Relaxed structures from a DFT study of SiClI3 adsorbed on Si-terminated TiSi(210) (axes b < c < a)

They can include metastable forms and reference structures, such as a clean host or a free molecule. Learned potentials proposed many of the starting structures, and made any amorphous part.

A slab (ClI3Si33Ti32), relaxed in rev-vdW-DF2 with the first 36 atoms held:
69
Lattice="10.9641 0 0 -4.5495 8.8918 0 0 0 27.5" pbc="T T F"
Si -0.157 1.901 6
Si 4.657 3.206 6
Si -2.432 6.347 6
Si 2.382 7.652 6
Ti 2.087 3.151 6.142
Ti 6.984 4.295 6.142
Ti -0.188 7.597 6.142
Ti 4.709 8.741 6.142
Ti 1.447 0.019 6.636
Ti 6.344 1.162 6.636
Ti -0.828 4.465 6.636
Ti 4.069 5.608 6.636
Si 3.774 1.107 6.778
Si 8.588 2.413 6.778
Si 1.499 5.553 6.778
Si 6.313 6.859 6.778
Si 8.401 0.67 8.426
Si 2.251 1.975 8.426
Si 6.126 5.116 8.426
Si -0.024 6.421 8.426
Ti -0.319 1.92 8.568
Ti 4.578 3.064 8.568
Ti -2.594 6.366 8.568
Ti 2.303 7.51 8.568
Ti 7.73 3.234 9.062
Ti 1.663 4.377 9.062
Ti 5.455 7.68 9.062
Ti -0.612 8.823 9.062
Si 6.182 1.181 9.204
Si -0.907 4.322 9.204
Si 3.907 5.627 9.204
Si -3.182 8.768 9.204
Si -0.155 0.744 10.852
Si 3.72 3.885 10.852
Si -2.43 5.19 10.852
Si 1.445 8.331 10.852
Ti 8.233 0.689 11.03
Ti 2.162 1.841 11.039
Ti 5.966 5.121 11.037
Ti -0.091 6.273 11.002
Ti 5.331 2.012 11.499
Ti -0.733 3.143 11.509
Ti 3.052 6.443 11.518
Ti -3.025 7.596 11.465
Si 5.363 7.56 11.636
Si -0.755 8.823 11.593
Si 7.644 3.11 11.68
Si 1.519 4.373 11.674
Ti -0.197 0.641 13.337
Si -1.034 7.149 13.298
Ti 3.612 3.89 13.352
Ti -2.49 5.073 13.352
Ti 1.266 8.327 13.398
Si 3.901 8.355 13.41
Si 6.192 3.909 13.527
Si 1.317 2.736 13.552
Ti 2.943 0.816 13.768
Ti 0.648 5.319 13.892
Ti 5.668 6.366 13.868
Ti 7.883 1.851 13.954
Si -3.147 7.659 14.14
Si 5.215 1.846 14.159
Si -0.922 3.202 14.18
Si 3.035 6.241 14.215
I 0.414 7.214 16.068
Cl 5.672 6.622 16.354
Si 3.452 7.064 16.478
I 8.171 0.889 16.664
I 3.094 6.038 18.747

A slab (ClI3Si33Ti32), relaxed in rev-vdW-DF2 with the first 36 atoms held:
69
Lattice="10.9641 0 0 -4.5495 8.8918 0 0 0 27.5" pbc="T T F"
Si -0.157 1.901 6
Si 4.657 3.206 6
Si -2.432 6.347 6
Si 2.382 7.652 6
Ti 2.087 3.151 6.142
Ti 6.984 4.295 6.142
Ti -0.188 7.597 6.142
Ti 4.709 8.741 6.142
Ti 1.447 0.019 6.636
Ti 6.344 1.162 6.636
Ti -0.828 4.465 6.636
Ti 4.069 5.608 6.636
Si 3.774 1.107 6.778
Si 8.588 2.413 6.778
Si 1.499 5.553 6.778
Si 6.313 6.859 6.778
Si 8.401 0.67 8.426
Si 2.251 1.975 8.426
Si 6.126 5.116 8.426
Si -0.024 6.421 8.426
Ti -0.319 1.92 8.568
Ti 4.578 3.064 8.568
Ti -2.594 6.366 8.568
Ti 2.303 7.51 8.568
Ti 7.73 3.234 9.062
Ti 1.663 4.377 9.062
Ti 5.455 7.68 9.062
Ti -0.612 8.823 9.062
Si 6.182 1.181 9.204
Si -0.907 4.322 9.204
Si 3.907 5.627 9.204
Si -3.182 8.768 9.204
Si -0.155 0.744 10.852
Si 3.72 3.885 10.852
Si -2.43 5.19 10.852
Si 1.445 8.331 10.852
Ti 8.232 0.687 11.034
Ti 2.162 1.841 11.038
Ti 5.966 5.123 11.037
Ti -0.089 6.272 11
Ti 5.331 2.01 11.495
Ti -0.731 3.145 11.511
Ti 3.051 6.444 11.525
Ti -3.025 7.597 11.462
Si 5.359 7.564 11.638
Si -0.755 8.824 11.592
Si 7.645 3.109 11.675
Si 1.522 4.377 11.676
Ti -0.193 0.645 13.337
Si -1.034 7.147 13.289
Ti 3.614 3.904 13.356
Ti -2.486 5.069 13.351
Ti 1.27 8.326 13.395
Si 3.912 8.349 13.44
Si 6.195 3.903 13.518
Si 1.322 2.74 13.553
Ti 2.945 0.814 13.768
Ti 7.886 1.857 13.948
Ti 0.663 5.33 13.893
Ti 5.682 6.353 13.851
Si -3.15 7.667 14.134
Si 5.215 1.849 14.151
Si -0.916 3.204 14.183
Si 3.059 6.253 14.27
I 0.364 7.26 16.06
Si 3.273 7.152 16.606
I 8.093 0.963 16.682
I 5.855 6.41 16.676
Cl 2.834 6.562 18.586

A slab (ClI3Si33Ti32), relaxed in rev-vdW-DF2 with the first 36 atoms held:
69
Lattice="10.9641 0 0 -4.5495 8.8918 0 0 0 27.5" pbc="T T F"
Si -0.157 1.901 6
Si 4.657 3.206 6
Si -2.432 6.347 6
Si 2.382 7.652 6
Ti 2.087 3.151 6.142
Ti 6.984 4.295 6.142
Ti -0.188 7.597 6.142
Ti 4.709 8.741 6.142
Ti 1.447 0.019 6.636
Ti 6.344 1.162 6.636
Ti -0.828 4.465 6.636
Ti 4.069 5.608 6.636
Si 3.774 1.107 6.778
Si 8.588 2.413 6.778
Si 1.499 5.553 6.778
Si 6.313 6.859 6.778
Si 8.401 0.67 8.426
Si 2.251 1.975 8.426
Si 6.126 5.116 8.426
Si -0.024 6.421 8.426
Ti -0.319 1.92 8.568
Ti 4.578 3.064 8.568
Ti -2.594 6.366 8.568
Ti 2.303 7.51 8.568
Ti 7.73 3.234 9.062
Ti 1.663 4.377 9.062
Ti 5.455 7.68 9.062
Ti -0.612 8.823 9.062
Si 6.182 1.181 9.204
Si -0.907 4.322 9.204
Si 3.907 5.627 9.204
Si -3.182 8.768 9.204
Si -0.155 0.744 10.852
Si 3.72 3.885 10.852
Si -2.43 5.19 10.852
Si 1.445 8.331 10.852
Ti 8.234 0.683 11.025
Ti 2.168 1.835 11.024
Ti 5.97 5.132 11.032
Ti -0.099 6.279 11.015
Ti 5.329 2.007 11.513
Ti -0.731 3.142 11.498
Ti 3.045 6.455 11.501
Ti -3.022 7.593 11.49
Si 1.523 4.371 11.646
Si 5.351 7.575 11.634
Si -0.761 8.822 11.648
Si 7.647 3.106 11.662
Ti 3.623 3.89 13.339
Ti -2.458 5.068 13.339
Ti -0.177 0.628 13.355
Si -0.997 7.157 13.41
Ti 1.312 8.315 13.373
Si 1.336 2.737 13.483
Si 6.213 3.906 13.481
Si 3.932 8.376 13.517
Ti 5.634 6.327 13.773
Ti 2.908 0.804 13.927
Ti 7.934 1.92 13.948
Ti 0.707 5.308 13.866
Si 3.11 6.214 14.094
Si -3.201 7.569 14.149
Si 5.266 1.805 14.18
Si -0.857 3.23 14.163
I 1.209 7.097 16.082
I 2.557 0.966 16.626
Si 5.281 2.15 16.587
I 8.126 1.861 16.7
Cl 4.99 4.255 16.917

A slab (ClI3Si33Ti32), relaxed in rev-vdW-DF2 with the first 36 atoms held:
69
Lattice="10.9641 0 0 -4.5495 8.8918 0 0 0 27.5" pbc="T T F"
Si -0.157 1.901 6
Si 4.657 3.206 6
Si -2.432 6.347 6
Si 2.382 7.652 6
Ti 2.087 3.151 6.142
Ti 6.984 4.295 6.142
Ti -0.188 7.597 6.142
Ti 4.709 8.741 6.142
Ti 1.447 0.019 6.636
Ti 6.344 1.162 6.636
Ti -0.828 4.465 6.636
Ti 4.069 5.608 6.636
Si 3.774 1.107 6.778
Si 8.588 2.413 6.778
Si 1.499 5.553 6.778
Si 6.313 6.859 6.778
Si 8.401 0.67 8.426
Si 2.251 1.975 8.426
Si 6.126 5.116 8.426
Si -0.024 6.421 8.426
Ti -0.319 1.92 8.568
Ti 4.578 3.064 8.568
Ti -2.594 6.366 8.568
Ti 2.303 7.51 8.568
Ti 7.73 3.234 9.062
Ti 1.663 4.377 9.062
Ti 5.455 7.68 9.062
Ti -0.612 8.823 9.062
Si 6.182 1.181 9.204
Si -0.907 4.322 9.204
Si 3.907 5.627 9.204
Si -3.182 8.768 9.204
Si -0.155 0.744 10.852
Si 3.72 3.885 10.852
Si -2.43 5.19 10.852
Si 1.445 8.331 10.852
Ti 8.238 0.691 11.022
Ti 2.167 1.838 11.037
Ti 5.962 5.128 11.032
Ti -0.106 6.279 11.015
Ti 5.326 2.009 11.499
Ti -0.733 3.147 11.5
Ti 3.054 6.458 11.5
Ti -3.01 7.587 11.499
Si 5.369 7.561 11.648
Si -0.756 8.808 11.613
Si 7.642 3.119 11.678
Si 1.516 4.383 11.664
Ti -0.181 0.641 13.34
Ti 1.319 8.411 13.335
Ti 3.597 3.959 13.353
Ti -2.468 5.088 13.355
Si 3.921 8.374 13.432
Si 1.319 2.738 13.52
Si 6.19 3.933 13.517
Si -0.945 7.183 13.482
Ti 2.933 0.833 13.758
Ti 7.856 1.87 13.949
Ti 0.65 5.264 13.929
Ti 5.618 6.368 13.912
Si 5.179 1.888 14.147
Si -0.937 3.16 14.149
Si 2.948 6.363 14.228
Si -3.161 7.649 14.155
I 7.866 1.022 16.62
I 0.51 5.486 16.648
I 5.623 6.258 16.71
Si 3.004 7.096 16.805
Cl 2.876 7.164 18.924

A slab (ClI3Si33Ti32), relaxed in rev-vdW-DF2 with the first 36 atoms held:
69
Lattice="10.9641 0 0 -4.5495 8.8918 0 0 0 27.5" pbc="T T F"
Si -0.157 1.901 6
Si 4.657 3.206 6
Si -2.432 6.347 6
Si 2.382 7.652 6
Ti 2.087 3.151 6.142
Ti 6.984 4.295 6.142
Ti -0.188 7.597 6.142
Ti 4.709 8.741 6.142
Ti 1.447 0.019 6.636
Ti 6.344 1.162 6.636
Ti -0.828 4.465 6.636
Ti 4.069 5.608 6.636
Si 3.774 1.107 6.778
Si 8.588 2.413 6.778
Si 1.499 5.553 6.778
Si 6.313 6.859 6.778
Si 8.401 0.67 8.426
Si 2.251 1.975 8.426
Si 6.126 5.116 8.426
Si -0.024 6.421 8.426
Ti -0.319 1.92 8.568
Ti 4.578 3.064 8.568
Ti -2.594 6.366 8.568
Ti 2.303 7.51 8.568
Ti 7.73 3.234 9.062
Ti 1.663 4.377 9.062
Ti 5.455 7.68 9.062
Ti -0.612 8.823 9.062
Si 6.182 1.181 9.204
Si -0.907 4.322 9.204
Si 3.907 5.627 9.204
Si -3.182 8.768 9.204
Si -0.155 0.744 10.852
Si 3.72 3.885 10.852
Si -2.43 5.19 10.852
Si 1.445 8.331 10.852
Ti 8.23 0.696 11.022
Ti 2.173 1.825 11.018
Ti 5.959 5.136 11.039
Ti -0.1 6.273 11.032
Ti 5.323 2.003 11.509
Ti -0.742 3.14 11.485
Ti 3.048 6.447 11.495
Ti -3.02 7.591 11.49
Si 1.52 4.354 11.609
Si 5.346 7.583 11.621
Si 7.627 3.123 11.655
Si -0.753 8.816 11.66
Ti -0.2 0.63 13.342
Ti 3.604 3.919 13.333
Ti -2.483 5.084 13.34
Si 1.316 2.738 13.463
Si 6.189 3.917 13.525
Si -0.992 7.165 13.481
Ti 1.296 8.361 13.48
Si 3.903 8.366 13.493
Ti 0.668 5.28 13.755
Ti 5.576 6.338 13.758
Ti 2.876 0.813 13.882
Ti 7.929 1.931 13.889
Si -0.882 3.226 14.138
Si 2.994 6.252 14.129
Si -3.241 7.575 14.136
Si 5.208 1.89 14.276
Cl 1.22 8.077 16.147
I 2.557 0.942 16.585
I 8.146 1.849 16.631
Si 5.429 1.294 16.728
I 5.352 1.323 19.274
